Relaxed structures: GaAs0.0625P0.75Sb0.1875/Al0.0625Ga0.9375P on GaP(001)

Each layer is strained to the substrate's lattice, and an alloy is one quasirandom cell.

Bulk GaAs0.0625P0.75Sb0.1875, strained in its (001) plane (1 As, 16 Ga, 12 P and 3 Sb atoms), relaxed in r2SCAN+rVV10:
32
Lattice="7.6863 0 0 0 7.6863 0 0 0 11.3778" pbc="T T T"
Ga 0.126 0.001 0.6
Ga 0.151 3.843 0.627
Ga 3.697 3.85 0.619
Ga 3.722 7.679 0.592
P 1.93 3.851 2.113
Sb 5.761 3.852 2.128
P 1.93 7.677 2.106
Sb 5.761 7.675 2.131
Ga 1.959 1.941 3.468
Ga 1.926 5.742 3.512
Ga 5.711 1.921 3.767
Ga 5.768 5.763 3.805
As 0.074 1.947 5.012
P 3.754 1.948 5.015
P 0.079 5.735 5.016
P 3.769 5.74 5.014
Ga 3.69 0 6.318
Ga 3.81 3.847 6.442
Ga 0.154 7.641 6.356
Ga 0.024 3.883 6.482
P 1.927 3.849 7.839
P 5.754 3.852 7.843
P 1.932 7.679 7.834
Sb 5.757 7.684 7.823
Ga 1.923 1.925 9.179
Ga 1.929 5.761 9.188
Ga 5.766 2.045 9.35
Ga 5.758 5.647 9.358
P 0.067 1.943 10.627
P 3.78 1.943 10.628
P 0.065 5.744 10.627
P 3.779 5.744 10.627

A superlattice of the two layers (2 Al, 2 As, 46 Ga, 41 P and 5 Sb atoms), relaxed in r2SCAN:
96
Lattice="7.6863 0 0 0 7.6863 0 0 0 33.3874" pbc="T T T"
Ga 3.733 3.855 0.643
Ga 0.129 0 0.679
Ga 0.116 3.843 0.658
Ga 3.72 7.673 0.662
P 1.933 3.853 2.111
Sb 5.76 3.853 2.189
P 1.932 7.676 2.17
Sb 5.759 7.673 2.193
Ga 1.959 1.954 3.497
Ga 1.927 5.73 3.543
Ga 5.705 1.92 3.819
Ga 5.769 5.764 3.86
As 0.077 1.951 5.046
P 3.745 1.953 5.054
P 0.086 5.73 5.054
P 3.764 5.736 5.053
Ga 3.687 0 6.349
Ga 0.158 7.641 6.385
Ga 3.808 3.847 6.48
Ga 0.026 3.882 6.516
Sb 5.758 7.684 7.849
P 1.926 3.85 7.87
P 5.755 3.852 7.871
P 1.932 7.68 7.864
Ga 1.924 1.926 9.204
Ga 1.928 5.761 9.213
Ga 5.768 2.047 9.374
Ga 5.759 5.646 9.383
P 0.071 1.948 10.648
P 3.779 1.948 10.648
P 0.068 5.741 10.649
P 3.776 5.741 10.646
Ga 0.125 0.003 11.987
Ga 0.161 3.844 12.031
Ga 3.69 3.852 12.02
Ga 3.729 7.68 11.976
P 1.934 3.853 13.539
Sb 5.761 3.853 13.508
P 1.934 7.679 13.479
Sb 5.764 7.677 13.51
Ga 1.966 1.911 14.866
Ga 1.929 5.776 14.911
Ga 5.71 1.924 15.137
Ga 5.771 5.762 15.175
As 0.063 1.912 16.392
P 3.772 1.917 16.401
P 0.068 5.769 16.398
P 3.787 5.771 16.396
Ga 3.803 3.848 17.757
Ga 0.036 3.881 17.791
Al 0.029 7.643 17.802
Ga 3.802 7.683 17.768
P 5.754 3.851 19.094
P 5.75 7.678 19.103
P 1.929 3.851 19.17
P 1.924 7.678 19.175
Ga 1.922 1.924 20.508
Ga 5.76 1.924 20.462
Ga 1.931 5.762 20.523
Ga 5.751 5.762 20.478
P 3.852 1.923 21.845
P 7.674 1.922 21.84
P 7.674 5.763 21.844
P 3.852 5.763 21.863
Ga 3.847 0.003 23.205
Ga 7.68 0 23.198
Ga 3.847 3.839 23.205
Ga 7.68 3.842 23.199
P 1.919 0.001 24.556
P 5.765 0.001 24.559
P 1.92 3.841 24.555
P 5.764 3.841 24.557
Ga 1.921 1.923 25.916
Ga 5.764 1.923 25.908
Ga 1.922 5.762 25.915
Ga 5.764 5.762 25.906
P 3.851 1.922 27.269
P 7.678 1.922 27.267
P 3.851 5.763 27.269
P 7.678 5.763 27.268
Ga 3.857 0 28.625
Al 7.674 0.001 28.621
Ga 3.857 3.842 28.627
Ga 7.673 3.841 28.623
P 1.921 0.002 29.946
P 5.767 0.001 30.009
P 1.921 3.841 29.95
P 5.767 3.841 30.015
Ga 1.925 1.92 31.295
Ga 1.918 5.765 31.287
Ga 5.765 1.918 31.383
Ga 5.768 5.768 31.376
P 0.048 1.916 32.699
P 3.798 1.917 32.699
P 0.047 5.769 32.697
P 3.797 5.768 32.677
